Relaxed structures: PdRuF6

In PdRuF6, one Ru atom in 4 was replaced by Cr, Fe or Os. All runs used one cell of 32 atoms, in which the atoms and the lattice relaxed.

PdRuF6 (R-3), spin-polarized, relaxed in r2SCAN+rVV10:
{"group": "R-3", "cell": {"a": 4.958, "c": 14.127}, "sites": [["F", "18f", 0.0107, 0.6507, 0.0872], ["Pd", "3a", 0, 0, 0], ["Ru", "3b", 0, 0, 0.5]]}

Cr substituting for Ru in PdRuF6 (R-3), 1 in 4, spin-polarized, relaxed in r2SCAN:
{"group": "R-3", "cell": {"a": 10.046, "c": 14.139}, "sites": [["Cr", "3b", 0, 0, 0.5], ["F", "18f", 0.0052, 0.1553, 0.423], ["F", "18f", 0.006, 0.3521, 0.5814], ["F", "18f", 0.0064, 0.8282, 0.911], ["F", "18f", 0.0157, 0.1767, 0.7546], ["Pd", "3a", 0, 0, 0], ["Pd", "9e", 0, 0.5, 0], ["Ru", "9d", 0, 0.5, 0.5]]}

Cr substituting for Ru in PdRuF6 (R-3), 1 in 4, spin-polarized, relaxed in PBEsol:
{"group": "R-3", "cell": {"a": 10.035, "c": 13.977}, "sites": [["Cr", "3b", 0, 0, 0.5], ["F", "18f", 0.0036, 0.3485, 0.5812], ["F", "18f", 0.0042, 0.1527, 0.4235], ["F", "18f", 0.0082, 0.8301, 0.912], ["F", "18f", 0.0122, 0.1768, 0.7544], ["Pd", "3a", 0, 0, 0], ["Pd", "9e", 0, 0.5, 0], ["Ru", "9d", 0, 0.5, 0.5]]}

Cr substituting for Ru in PdRuF6 (R-3), 1 in 4, spin-polarized, relaxed in r2SCAN+rVV10:
{"group": "R-3", "cell": {"a": 9.89, "c": 14.088}, "sites": [["Cr", "3b", 0, 0, 0.5], ["F", "18f", 0.0001, 0.1551, 0.4229], ["F", "18f", 0.0022, 0.8239, 0.9113], ["F", "18f", 0.0085, 0.323, 0.9148], ["F", "18f", 0.016, 0.1725, 0.7543], ["Pd", "3a", 0, 0, 0], ["Pd", "9e", 0, 0.5, 0], ["Ru", "9d", 0, 0.5, 0.5]]}

Fe substituting for Ru in PdRuF6 (R-3), 1 in 4, spin-polarized, relaxed in r2SCAN:
{"group": "R-3", "cell": {"a": 10.082, "c": 14.207}, "sites": [["F", "18f", 0.0049, 0.3518, 0.5802], ["F", "18f", 0.0088, 0.8303, 0.9113], ["F", "18f", 0.0103, 0.1609, 0.4216], ["F", "18f", 0.016, 0.1777, 0.755], ["Fe", "3b", 0, 0, 0.5], ["Pd", "3a", 0, 0, 0], ["Pd", "9e", 0, 0.5, 0], ["Ru", "9d", 0, 0.5, 0.5]]}

Fe substituting for Ru in PdRuF6 (R-3), 1 in 4, spin-polarized, relaxed in PBEsol:
{"group": "R-3", "cell": {"a": 10.078, "c": 14.01}, "sites": [["F", "18f", 0.0028, 0.3485, 0.5808], ["F", "18f", 0.0096, 0.8316, 0.912], ["F", "18f", 0.0127, 0.1778, 0.7542], ["F", "18f", 0.0167, 0.1625, 0.4211], ["Fe", "3b", 0, 0, 0.5], ["Pd", "3a", 0, 0, 0], ["Pd", "9e", 0, 0.5, 0], ["Ru", "9d", 0, 0.5, 0.5]]}

Fe substituting for Ru in PdRuF6 (R-3), 1 in 4, spin-polarized, relaxed in r2SCAN+rVV10:
{"group": "R-3", "cell": {"a": 9.917, "c": 14.16}, "sites": [["F", "18f", 0.0042, 0.8258, 0.9113], ["F", "18f", 0.0044, 0.1605, 0.4214], ["F", "18f", 0.0089, 0.3237, 0.9138], ["F", "18f", 0.0163, 0.1734, 0.7544], ["Fe", "3b", 0, 0, 0.5], ["Pd", "3a", 0, 0, 0], ["Pd", "9e", 0, 0.5, 0], ["Ru", "9d", 0, 0.5, 0.5]]}

Os substituting for Ru in PdRuF6 (R-3), 1 in 4, spin-polarized, relaxed in r2SCAN:
{"group": "R-3", "cell": {"a": 10.094, "c": 14.284}, "sites": [["F", "18f", 0.0013, 0.3451, 0.5795], ["F", "18f", 0.0058, 0.8486, 0.5791], ["F", "18f", 0.0081, 0.8292, 0.9115], ["F", "18f", 0.0157, 0.1789, 0.7539], ["Os", "3b", 0, 0, 0.5], ["Pd", "3a", 0, 0, 0], ["Pd", "9e", 0, 0.5, 0], ["Ru", "9d", 0, 0.5, 0.5]]}

Os substituting for Ru in PdRuF6 (R-3), 1 in 4, spin-polarized, relaxed in PBEsol (doubtful):
{"group": "R-3", "cell": {"a": 10.197, "c": 14.171}, "sites": [["F", "18f", 0.0035, 0.6551, 0.4202], ["F", "18f", 0.0117, 0.1815, 0.7547], ["F", "18f", 0.0139, 0.8329, 0.9117], ["F", "18f", 0.015, 0.8569, 0.5779], ["Os", "3b", 0, 0, 0.5], ["Pd", "3a", 0, 0, 0], ["Pd", "9e", 0, 0.5, 0], ["Ru", "9d", 0, 0.5, 0.5]]}

Os substituting for Ru in PdRuF6 (R-3), 1 in 4, spin-polarized, relaxed in r2SCAN+rVV10:
{"group": "R-3", "cell": {"a": 9.937, "c": 14.228}, "sites": [["F", "18f", 0.0036, 0.8244, 0.9118], ["F", "18f", 0.0057, 0.3448, 0.5795], ["F", "18f", 0.0101, 0.8488, 0.5794], ["F", "18f", 0.0161, 0.1745, 0.7536], ["Os", "3b", 0, 0, 0.5], ["Pd", "3a", 0, 0, 0], ["Pd", "9e", 0, 0.5, 0], ["Ru", "9d", 0, 0.5, 0.5]]}
